Relaxed structures from a DFT study of these cases:
- an O vacancy with added N near the interface of amorphous Al2O3 on amorphous InGaZnO4
- an O vacancy near the interface of amorphous Al2O3 on amorphous InGaZnO4

They can include metastable forms and reference structures, such as a clean host or a free molecule. Learned potentials proposed many of the starting structures, and made any amorphous part.

A periodic cell (Al52Ga20In20NO157Zn20, charge +3, net moment 2 μB), relaxed in HSE06:
270
Lattice="11 0 0 0 11 0 0 0 25.6374" pbc="T T T"
Ga 8.454 3.6 0.125
O 0.225 10.008 0.138
In 2.36 3.583 0.156
O 7.439 9.098 0.294
Zn 3.595 0.662 0.682
Zn 6.454 10.666 0.743
N 4.417 5.809 0.875
O 8.201 5.22 1.139
O 1.481 7.93 1.099
In 3.555 7.96 1.057
In 9.382 9.017 1.076
O 5.914 3.169 1.237
Ga 6.353 5.01 1.237
In 0.292 6.267 1.33
O 9.145 2.683 1.544
O 3.541 5.164 1.452
O 3.025 2.267 1.645
Zn 0.022 2.874 1.62
O 3.315 9.977 1.619
O 0.404 0.938 1.673
Zn 1.416 10.018 1.773
O 5.556 0.265 2.277
O 0.727 4.487 2.29
O 9.762 7.396 2.487
O 8.828 10.419 2.546
Ga 5.889 2.014 2.617
O 4.421 7.819 2.931
O 6.32 5.653 3.013
Ga 10.356 0.298 3.071
Zn 8.501 5.833 3.065
Ga 2.905 2.05 3.462
Zn 8.876 2.845 3.467
O 1.188 6.731 3.547
O 0.425 9.731 3.464
In 4.327 9.961 3.567
O 7.264 1.881 3.779
O 4.676 2.634 3.896
Ga 10.85 7.961 3.924
Ga 1.332 4.865 4.011
O 2.892 0.366 4.146
Zn 5.025 4.671 4.139
Zn 3.016 7.111 4.192
O 9.276 4.515 4.275
O 10.102 1.501 4.381
O 1.696 3.009 4.39
In 6.119 7.407 4.354
O 6.166 9.451 4.381
In 7.631 10.909 4.436
O 3.212 5.196 4.552
O 8.001 6.926 5.027
Zn 1.627 10.119 5.01
O 3.078 8.809 5.081
Ga 5.676 2.347 5.597
Zn 0.086 2.751 5.626
O 6.216 4.12 5.586
O 10.736 8.052 5.7
O 8.952 10.153 5.827
O 0.812 4.875 5.854
In 8.283 4.996 5.992
O 6.606 0.871 6.053
O 5.093 6.795 6.079
In 2.722 3.986 6.356
O 4.072 2.27 6.562
Zn 0.327 6.495 6.74
In 8.789 8.223 6.69
O 0.991 10.662 6.764
In 3.939 8.252 6.95
In 9.947 0.396 7.15
Zn 2.735 0.855 7.095
O 9.702 2.502 7.109
O 1.437 2.488 7.162
O 4.203 10.328 7.34
Zn 5.633 5.346 7.407
O 9.45 6.26 7.379
O 1.855 7.588 7.578
O 7.452 4.452 7.815
O 7.043 8.772 7.794
In 6.392 10.798 7.798
Ga 0.934 9.177 7.885
O 3.952 4.465 7.956
O 10.198 8.907 8.44
O 8.358 0.373 8.524
Ga 4.333 2.696 8.532
O 6.014 1.908 8.63
In 8.028 2.568 8.551
In 0.222 3.039 8.777
Zn 8.574 5.536 9.028
O 3.291 1.136 9.076
O 4.227 8.27 9.06
Ga 3.877 10.161 9.237
O 10.878 0.977 9.281
O 5.901 6.064 9.29
O 1.982 9.696 9.364
O 9.463 3.834 9.643
Zn 2.271 7.523 9.585
In 6.317 8.1 9.634
O 5.647 10.4 9.893
Zn 1.6 0.501 9.991
O 1.623 3.897 10.009
Ga 9.99 7.957 10.062
O 8.321 7.096 10.203
O 4.466 3.403 10.367
Ga 4.691 5.261 10.386
O 0.462 6.926 10.364
In 9.318 0.243 10.497
Zn 5.986 1.387 10.556
O 7.91 1.797 10.68
O 3.189 6.363 10.8
Ga 2.815 3.01 11.181
O 9.733 9.374 11.262
O 2.083 1.394 11.594
In 1.173 5.328 11.599
In 9.14 3.095 11.702
O 3.42 9.329 11.81
O 5.408 5.9 12.046
Zn 7.507 6.385 11.976
Ga 4.225 7.49 11.984
O 5.922 8.429 11.979
O 5.189 1.22 12.272
O 10.98 3.618 12.3
Zn 5.053 10.312 12.299
O 10.058 1.015 12.421
O 8.11 4.672 12.482
O 2.777 4.187 12.567
Ga 0.849 1.249 12.912
Ga 9.803 8.946 13.063
O 8.307 7.797 13.257
Ga 2.295 9.121 13.273
Zn 4.323 4.853 13.432
O 0.545 8.29 13.371
O 3.244 7.369 13.51
O 0.518 5.61 13.604
Ga 5.948 2.02 13.691
O 7.809 2.209 13.756
Ga 6.681 8.461 13.79
O 1.489 10.755 13.809
O 5.861 3.823 14.044
Al 0.035 3.984 14.087
Al 7.717 4.088 14.094
O 6.256 10.206 14.082
O 0.663 2.3 14.383
O 9.532 10.041 14.522
Al 0.64 6.993 14.585
In 9.338 1.16 14.765
O 9.399 3.814 14.867
O 7.44 5.59 15.088
O 3.044 9.247 15.107
O 5.729 7.62 15.246
Al 3.588 7.517 15.314
O 5.337 1.469 15.389
O 4.093 5.701 15.35
O 10.199 7.295 15.537
Al 1.85 10.459 15.542
O 1.935 6.766 15.712
Al 6.204 10.955 15.675
O 3.023 3.382 15.788
Al 5.79 5.72 15.833
O 0.653 4.245 15.96
Al 8.665 6.531 16.001
Al 9.816 9.025 15.962
Al 1.357 2.494 16.081
Al 2.404 5.043 16.054
O 7.855 0.37 16.207
O 2.182 0.959 16.309
O 8.19 8.286 16.327
Al 4.585 2.794 16.375
O 0.43 9.697 16.372
O 10.495 1.919 16.602
Al 9.818 3.647 16.68
O 5.723 4.137 16.799
O 5.547 9.782 16.826
Al 6.517 8.23 16.904
O 8.096 2.913 17.245
O 8.988 5.234 17.189
O 3.928 7.681 17.27
O 6.657 6.405 17.39
Al 7.295 4.435 17.582
Al 7.933 1.251 17.727
O 2.379 5.246 17.832
Al 4.176 9.316 17.827
O 2.718 10.164 17.81
O 4.244 1.954 17.88
Al 2.608 1.044 18.124
O 1.538 2.592 18.05
Al 0.966 9.587 18.08
Al 2.727 6.884 18.321
O 10.377 3.636 18.533
O 1.316 7.9 18.538
O 6.489 0.652 18.591
Al 10.874 1.832 18.593
O 10.203 9.131 18.619
O 6.771 8.529 18.691
O 0.827 0.225 18.841
O 9.285 0.901 18.802
Al 1.22 4.267 18.783
Al 7.258 6.829 19.118
O 7.491 4.765 19.328
O 9.005 6.824 19.301
Al 5.063 1.572 19.401
Al 9.45 5.038 19.352
Al 10.698 7.5 19.357
O 0.242 5.689 19.529
Al 6.413 10.1 19.589
Al 9.492 10.366 19.639
O 4.639 9.377 19.65
O 3.372 0.902 19.875
O 3.583 6.741 19.87
O 2.2 4.117 20.311
O 0.489 1.977 20.435
O 5.898 2.886 20.403
O 6.035 6.448 20.36
O 7.966 10.107 20.423
Al 0.945 0.241 20.71
Al 6.174 4.694 20.742
Al 4.923 7.809 20.735
O 5.646 0.373 20.843
O 2.061 9.778 20.849
Al 3.745 10.479 20.908
Al 3.051 5.505 21.011
O 9.579 4.761 21.116
O 0.012 7.677 21.075
O 10.378 10.491 21.111
Al 1.425 3.001 21.455
Al 6.576 1.727 21.63
Al 0.122 5.82 21.574
O 4.466 4.708 21.803
Al 1.636 8.201 21.758
O 6.231 8.663 21.752
O 1.867 6.37 21.941
O 3.669 8.219 21.997
Al 7.655 9.591 22.051
O 8.215 2.27 22.172
O 7.103 4.8 22.302
Al 8.704 3.988 22.382
O 1.016 0.464 22.533
O 2.767 2.406 22.473
O 0.629 4.089 22.512
O 3.873 10.904 22.723
Al 4.197 3.313 22.874
Al 10.622 10.272 22.863
O 7.171 0.108 23.012
O 5.546 2.136 23.047
O 9.072 9.097 23.018
O 10.41 6.108 23.22
Al 2.485 0.839 23.284
O 0.75 8.875 23.289
Al 5.41 0.17 23.614
Al 4.243 8.277 23.621
Al 8.422 1.3 23.69
Al 6.643 5.743 23.723
Al 9.562 7.505 23.728
O 7.866 7.015 24.047
O 9.948 0.532 24.1
O 9.305 3.941 24.096
Al 0.011 4.55 24.065
O 5.422 6.999 24.138
O 5.446 9.464 24.27
O 4.086 3.431 24.635
Al 6.707 8.246 24.577
O 2.906 8.301 24.737
O 6.515 4.497 24.938
O 2.15 0.706 24.967
O 7.553 2.086 24.989
Al 1.052 8.533 25.024
Al 5.789 2.713 25.065
O 5.265 0.898 25.251
O 0.478 2.709 25.252
O 1.093 5.231 25.293
O 10.327 7.681 25.335
Al 0.37 0.852 25.392

A periodic cell (Al52Ga20In20NO157Zn20, charge +3, net moment 2 μB), relaxed in HSE06:
270
Lattice="11 0 0 0 11 0 0 0 25.6374" pbc="T T T"
Ga 9.239 3.091 0.179
O 0.154 9.961 0.188
In 2.291 3.687 0.251
O 7.383 9.026 0.354
Zn 3.563 0.601 0.688
Zn 6.419 10.609 0.746
O 8.915 4.835 0.969
N 3.559 5.501 1.079
In 10.895 6.06 1.094
O 1.218 7.767 1.092
In 9.347 8.966 1.129
Ga 7.043 4.74 1.19
In 3.281 7.697 1.19
O 6.221 3.044 1.274
O 3.042 2.26 1.615
O 3.275 9.821 1.603
O 4.513 5.038 1.673
O 0.56 0.776 1.836
Zn 1.387 9.921 1.832
O 9.382 2.294 1.913
O 0.928 4.548 2.106
Zn 0.274 2.729 2.15
O 5.493 0.184 2.275
O 9.754 7.31 2.544
Ga 5.916 1.906 2.613
O 8.8 10.348 2.588
O 6.76 5.589 2.826
O 4.465 7.656 2.945
Ga 10.299 0.28 3.112
Ga 2.922 2.005 3.437
Zn 8.652 5.905 3.422
O 0.4 9.671 3.515
In 4.292 9.852 3.53
O 1.36 6.739 3.634
Zn 8.84 2.755 3.683
O 7.234 1.773 3.84
O 4.692 2.586 3.85
Zn 5.197 4.584 3.904
Ga 1.484 4.882 3.882
Ga 10.964 7.889 3.91
O 1.458 2.933 4.035
O 2.932 0.346 4.158
In 6.14 7.319 4.348
O 9.436 4.402 4.412
Zn 3.159 7.007 4.357
O 6.126 9.35 4.369
In 7.576 10.783 4.446
O 3.351 5.022 4.472
O 10.099 1.317 4.618
Zn 1.637 10.121 5.005
O 7.955 6.797 5.149
O 3.089 8.799 5.073
O 6.333 4.079 5.444
Ga 5.72 2.324 5.554
Zn 0.115 2.943 5.589
O 10.683 7.936 5.675
O 0.984 4.892 5.771
O 8.89 10.04 5.82
O 6.592 0.82 6.055
In 8.358 4.842 6.119
O 5.005 6.774 6.055
In 2.841 4.052 6.382
O 4.122 2.317 6.544
Zn 0.38 6.465 6.729
O 0.956 10.678 6.734
In 9.921 0.53 6.823
In 8.824 8.158 6.759
O 9.689 2.679 7.049
In 3.932 8.301 6.962
Zn 2.753 0.897 7.072
O 1.476 2.545 7.078
O 4.197 10.364 7.327
O 9.514 6.16 7.428
Zn 5.654 5.442 7.451
O 1.847 7.636 7.577
O 7.061 8.741 7.831
In 6.45 10.78 7.805
O 7.377 4.445 7.883
Ga 0.903 9.23 7.905
O 4.02 4.489 7.996
O 8.459 0.426 8.381
O 10.194 8.848 8.464
O 6.043 1.884 8.644
In 8.048 2.56 8.58
Ga 4.393 2.707 8.552
In 0.246 3.067 8.742
O 3.312 1.173 9.057
Zn 8.576 5.51 9.086
O 4.223 8.303 9.058
O 10.948 1.034 9.224
Ga 3.884 10.196 9.219
O 5.91 6.12 9.323
O 1.981 9.74 9.361
Zn 2.277 7.552 9.584
O 9.472 3.811 9.66
In 6.317 8.142 9.691
O 5.676 10.396 9.858
Zn 1.628 0.553 9.996
O 1.635 3.922 9.994
Ga 10.001 7.93 10.092
O 8.335 7.076 10.238
In 9.406 0.225 10.372
O 4.491 3.429 10.38
Ga 4.708 5.285 10.405
O 0.492 6.933 10.39
Zn 6.03 1.328 10.568
O 7.944 1.728 10.646
O 3.208 6.388 10.794
Ga 2.83 3.046 11.174
O 9.721 9.378 11.243
O 2.123 1.427 11.606
In 1.164 5.335 11.611
In 9.152 3.027 11.719
O 3.406 9.358 11.809
Zn 7.53 6.373 12.003
Ga 4.218 7.513 11.989
O 5.904 8.466 11.988
O 5.421 5.927 12.069
O 10.09 1.01 12.303
O 5.207 1.226 12.272
O 10.989 3.618 12.313
Zn 5.005 10.332 12.379
O 8.127 4.644 12.467
O 2.775 4.218 12.567
Ga 0.836 1.286 12.881
Ga 9.778 9.001 13.055
O 8.297 7.824 13.26
Ga 2.262 9.141 13.259
Zn 4.331 4.864 13.432
O 0.51 8.324 13.378
O 3.217 7.394 13.498
O 0.461 5.64 13.599
Ga 5.97 2.021 13.691
O 7.839 2.205 13.757
Ga 6.672 8.479 13.797
O 1.474 10.787 13.783
O 5.872 3.822 14.025
Al -0.001 4.008 14.095
Al 7.713 4.105 14.089
O 6.244 10.226 14.097
O 0.566 2.282 14.391
O 9.495 10.077 14.528
Al 0.598 7.021 14.585
In 9.343 1.183 14.834
O 9.369 3.852 14.893
O 7.418 5.619 15.077
O 3.028 9.28 15.084
O 5.704 7.646 15.243
O 4.075 5.728 15.332
Al 3.566 7.55 15.301
O 5.331 1.489 15.384
Al 1.836 10.495 15.515
O 10.172 7.321 15.565
O 1.914 6.794 15.687
Al 6.193 10.976 15.691
O 3.003 3.405 15.764
Al 5.767 5.757 15.829
O 0.643 4.269 15.931
Al 2.39 5.072 16.026
Al 8.63 6.558 16.012
Al 9.783 9.057 15.978
Al 1.329 2.524 16.069
O 7.832 0.395 16.248
O 2.159 0.995 16.286
O 8.152 8.313 16.327
O 0.409 9.741 16.338
Al 4.559 2.809 16.363
O 10.471 1.956 16.619
Al 9.773 3.668 16.695
O 5.687 4.162 16.78
O 5.522 9.806 16.823
Al 6.483 8.258 16.921
O 8.945 5.255 17.207
O 8.053 2.933 17.279
O 3.899 7.722 17.259
O 6.619 6.428 17.39
Al 7.24 4.455 17.592
Al 7.876 1.268 17.78
O 2.354 5.289 17.801
Al 4.151 9.359 17.827
O 2.69 10.203 17.777
O 4.221 1.965 17.87
O 1.522 2.628 18.029
Al 0.943 9.631 18.041
Al 2.58 1.074 18.107
Al 2.695 6.925 18.302
O 10.366 3.677 18.519
O 1.277 7.941 18.492
Al 10.858 1.872 18.59
O 10.157 9.185 18.557
O 6.446 0.649 18.653
O 6.718 8.537 18.712
O 0.807 0.256 18.823
O 9.274 0.96 18.805
Al 1.214 4.304 18.756
Al 7.206 6.84 19.14
O 7.423 4.812 19.331
Al 9.407 5.074 19.309
O 8.967 6.863 19.279
Al 10.655 7.56 19.301
Al 5.023 1.588 19.404
O 0.216 5.731 19.503
O 4.558 9.427 19.636
Al 9.492 10.422 19.622
Al 6.367 10.053 19.715
O 3.311 0.952 19.883
O 3.547 6.784 19.859
O 2.241 4.159 20.253
O 0.503 2.018 20.416
O 5.833 2.921 20.412
O 5.989 6.477 20.411
O 7.977 10.226 20.425
Al 0.965 0.28 20.692
Al 4.859 7.855 20.71
Al 6.115 4.72 20.772
O 5.559 0.419 20.89
O 2.069 9.807 20.862
Al 3.733 10.547 20.937
Al 3.033 5.548 21.021
O 10.994 7.752 21.006
O 9.512 4.785 21.063
O 10.404 10.515 21.081
Al 1.468 3.049 21.398
Al 0.089 5.892 21.445
O 6.208 8.837 21.497
Al 6.51 1.769 21.638
Al 1.601 8.25 21.744
O 4.423 4.748 21.87
O 1.827 6.438 21.899
O 3.676 8.225 22.05
Al 7.636 9.655 22.029
O 8.176 2.239 22.109
Al 8.66 3.956 22.315
O 7.05 4.776 22.332
O 0.652 4.208 22.352
O 1.019 0.501 22.513
O 2.74 2.481 22.522
Al 10.63 10.302 22.835
O 3.832 10.974 22.774
O 7.137 0.114 23.038
Al 4.18 3.359 22.978
O 9.044 9.135 22.954
O 5.573 2.203 23.112
O 10.326 6.218 23.081
Al 2.441 0.91 23.322
O 0.719 8.894 23.298
Al 5.389 0.171 23.636
Al 8.442 1.284 23.633
Al 9.446 7.56 23.655
Al 4.133 8.23 23.712
Al 10.933 4.717 23.818
Al 6.579 5.727 23.753
O 9.4 3.853 23.928
O 7.763 7.057 23.986
O 9.948 0.493 24.082
O 5.333 6.965 24.22
O 5.405 9.434 24.219
O 4.085 3.408 24.736
Al 6.604 8.21 24.657
O 2.802 8.239 24.823
O 2.072 0.798 25.009
O 7.761 2.082 25.032
O 6.517 4.566 25.034
Al 0.954 8.483 25.04
Al 5.915 2.732 25.117
O 0.978 5.141 25.128
O 5.32 0.891 25.282
O 10.166 7.666 25.28
Al 0.322 0.786 25.53
O 0.118 2.583 25.575

A periodic cell (Al52Ga20In20NO157Zn20, charge +2, net moment 1 μB), relaxed in HSE06:
270
Lattice="11 0 0 0 11 0 0 0 25.6374" pbc="T T T"
Ga 8.301 3.699 0.088
O 0.232 10.016 0.147
In 2.452 3.723 0.281
O 7.417 9.089 0.325
Zn 3.579 0.639 0.674
Zn 6.506 10.718 0.758
N 4.462 5.947 0.917
O 8.008 5.355 1.069
O 1.509 7.95 1.097
In 3.599 7.896 1.06
In 9.386 9.015 1.071
O 5.893 3.197 1.221
Ga 6.171 5.094 1.257
In 0.351 6.282 1.347
O 9.101 2.895 1.524
Zn 10.981 2.927 1.527
O 3.48 5.244 1.468
O 0.348 0.994 1.63
O 3.339 9.944 1.618
O 3.017 2.231 1.654
Zn 1.435 9.972 1.765
O 5.576 0.29 2.291
O 0.751 4.479 2.293
O 9.76 7.396 2.481
O 8.815 10.446 2.525
Ga 5.879 2.052 2.611
Ga 10.351 0.324 3.036
Zn 8.444 5.81 2.964
O 4.428 7.862 3.035
O 6.325 5.657 3.103
O 0.408 9.749 3.446
Ga 2.906 2.049 3.466
Zn 8.869 2.889 3.452
O 1.172 6.74 3.558
In 4.333 9.972 3.573
O 7.258 1.919 3.779
O 4.672 2.651 3.908
Ga 10.826 7.968 3.925
Ga 1.339 4.867 4.015
O 2.889 0.368 4.158
O 9.237 4.579 4.248
Zn 4.995 4.699 4.155
Zn 3 7.137 4.203
O 10.094 1.537 4.342
O 1.714 3.013 4.415
In 6.108 7.439 4.38
O 6.164 9.502 4.444
In 7.632 10.95 4.443
O 3.192 5.222 4.602
Zn 1.601 10.129 5.004
O 7.984 7 5.093
O 3.034 8.825 5.131
Ga 5.676 2.37 5.6
Zn 0.084 2.745 5.622
O 6.184 4.147 5.621
O 10.744 8.081 5.705
O 8.956 10.183 5.835
O 0.784 4.867 5.854
In 8.254 5.055 5.97
O 6.644 0.927 6.086
O 5.098 6.816 6.122
In 2.712 3.99 6.364
O 4.072 2.273 6.573
Zn 0.319 6.5 6.726
In 8.782 8.252 6.697
O 0.989 10.674 6.774
In 3.928 8.264 6.962
Zn 2.737 0.855 7.09
O 9.712 2.491 7.117
In 9.946 0.392 7.185
O 1.436 2.487 7.17
Zn 5.624 5.346 7.407
O 9.455 6.286 7.387
O 4.219 10.342 7.357
O 1.843 7.58 7.595
O 7.467 4.467 7.808
O 7.053 8.806 7.832
In 6.386 10.819 7.809
Ga 0.932 9.175 7.874
O 3.938 4.468 7.977
O 10.197 8.934 8.449
In 8.026 2.58 8.537
Ga 4.323 2.697 8.534
O 8.35 0.386 8.55
O 6.011 1.924 8.646
In 0.219 3.042 8.777
Zn 8.586 5.546 9.018
O 3.279 1.143 9.082
O 4.224 8.283 9.076
Ga 3.876 10.174 9.248
O 10.867 0.986 9.307
O 5.896 6.061 9.295
O 1.979 9.7 9.36
O 9.461 3.84 9.639
Zn 2.262 7.538 9.594
In 6.311 8.097 9.639
O 5.629 10.424 9.931
Zn 1.591 0.5 9.992
O 1.621 3.897 10.013
Ga 9.984 7.971 10.063
O 8.321 7.099 10.207
O 4.461 3.397 10.377
Ga 4.677 5.256 10.38
O 0.455 6.942 10.377
In 9.306 0.255 10.523
Zn 5.975 1.425 10.57
O 7.905 1.81 10.698
O 3.179 6.363 10.797
Ga 2.804 3.005 11.187
O 9.731 9.383 11.274
O 2.074 1.386 11.598
In 1.176 5.338 11.599
In 9.142 3.113 11.694
O 3.416 9.32 11.815
O 5.4 5.895 12.041
Zn 7.497 6.382 11.971
Ga 4.221 7.485 11.983
O 5.924 8.418 11.973
O 5.173 1.226 12.281
O 10.97 3.647 12.289
Zn 5.067 10.311 12.256
O 10.058 1.022 12.463
O 8.095 4.669 12.482
O 2.777 4.19 12.564
Ga 0.86 1.23 12.935
Ga 9.803 8.935 13.071
O 8.305 7.789 13.254
Ga 2.3 9.114 13.284
Zn 4.321 4.851 13.432
O 0.546 8.285 13.383
O 3.245 7.355 13.511
O 0.537 5.613 13.612
Ga 5.933 2.019 13.701
O 7.793 2.202 13.77
Ga 6.681 8.456 13.789
O 1.494 10.742 13.832
O 5.857 3.823 14.05
Al 0.049 3.986 14.08
Al 7.718 4.076 14.094
O 6.265 10.204 14.067
O 0.748 2.345 14.355
O 9.523 10.024 14.531
Al 0.644 6.99 14.601
In 9.312 1.141 14.773
O 9.41 3.797 14.854
O 7.449 5.577 15.087
O 3.062 9.236 15.101
O 5.735 7.606 15.238
Al 3.604 7.508 15.315
O 5.333 1.457 15.394
O 4.1 5.694 15.352
O 10.199 7.279 15.549
Al 1.875 10.443 15.57
O 1.945 6.765 15.722
Al 6.201 10.94 15.667
O 3.039 3.381 15.796
Al 5.799 5.703 15.832
O 0.66 4.246 15.966
Al 8.66 6.518 16.017
Al 9.815 9.012 15.973
Al 1.374 2.495 16.066
Al 2.413 5.037 16.052
O 7.844 0.35 16.215
O 2.2 0.964 16.299
O 8.191 8.274 16.332
Al 4.589 2.779 16.389
O 0.434 9.68 16.367
O 10.512 1.905 16.555
Al 9.824 3.623 16.669
O 5.729 4.122 16.801
O 5.545 9.761 16.801
Al 6.519 8.222 16.913
O 8.095 2.874 17.244
O 8.989 5.204 17.184
O 3.936 7.673 17.265
O 6.668 6.391 17.381
Al 7.304 4.401 17.583
Al 7.907 1.212 17.752
O 2.398 5.23 17.827
Al 4.178 9.317 17.811
O 2.708 10.149 17.752
O 4.256 1.932 17.891
O 1.544 2.58 18.042
Al 2.613 1.032 18.117
Al 0.966 9.567 18.073
Al 2.728 6.872 18.306
O 10.379 3.608 18.517
O 1.323 7.891 18.54
O 6.486 0.588 18.63
Al 10.888 1.818 18.589
O 10.206 9.11 18.61
O 6.769 8.503 18.698
O 0.837 0.204 18.832
O 9.31 0.891 18.768
Al 1.224 4.259 18.771
Al 7.257 6.804 19.12
O 7.498 4.746 19.321
Al 9.465 5.022 19.337
O 9.004 6.806 19.295
Al 5.075 1.521 19.412
Al 10.702 7.474 19.357
O 0.244 5.677 19.478
O 4.59 9.364 19.61
Al 9.525 10.37 19.625
Al 6.408 10 19.722
O 3.352 0.869 19.868
O 3.573 6.715 19.855
O 2.188 4.11 20.31
O 6.02 6.416 20.347
O 0.5 1.959 20.423
O 5.914 2.853 20.401
O 8.016 10.198 20.433
Al 0.978 0.225 20.703
Al 6.18 4.663 20.733
Al 4.906 7.79 20.665
O 5.608 0.359 20.868
O 2.069 9.743 20.853
Al 3.75 10.454 20.916
Al 3.057 5.486 21.013
O 9.615 4.731 21.095
O 0.01 7.631 21.079
O 10.421 10.457 21.095
Al 1.428 2.982 21.454
O 6.27 8.778 21.453
Al 6.591 1.697 21.64
Al 0.126 5.783 21.618
O 4.472 4.681 21.799
Al 1.625 8.181 21.76
O 1.877 6.355 21.95
O 3.721 8.191 21.979
Al 7.685 9.612 22.038
O 8.22 2.277 22.18
O 7.14 4.818 22.257
Al 8.729 3.99 22.377
O 1.03 0.461 22.522
O 2.78 2.387 22.453
O 0.635 4.062 22.522
O 3.864 10.88 22.73
Al 4.199 3.295 22.885
Al 10.631 10.272 22.855
O 7.188 0.124 22.986
O 5.546 2.112 23.048
O 9.077 9.086 23.01
O 10.387 6.051 23.241
Al 2.493 0.834 23.29
O 0.737 8.862 23.279
Al 5.417 0.15 23.591
Al 4.237 8.243 23.62
Al 8.435 1.324 23.709
Al 6.658 5.71 23.703
Al 9.582 7.485 23.726
O 7.869 7.009 24.024
O 9.965 0.539 24.089
O 9.297 3.881 24.098
Al 0.037 4.423 24.124
O 5.434 6.962 24.109
O 5.523 9.412 24.132
O 4.084 3.402 24.639
Al 6.712 8.198 24.627
O 2.904 8.35 24.712
O 6.554 4.393 24.835
O 2.144 0.668 24.962
O 7.541 2.011 25.042
Al 1.074 8.548 25.02
Al 5.779 2.678 25.055
O 5.251 0.845 25.24
O 0.541 2.751 25.206
O 1.082 5.252 25.3
O 10.337 7.694 25.331
Al 0.386 0.872 25.381
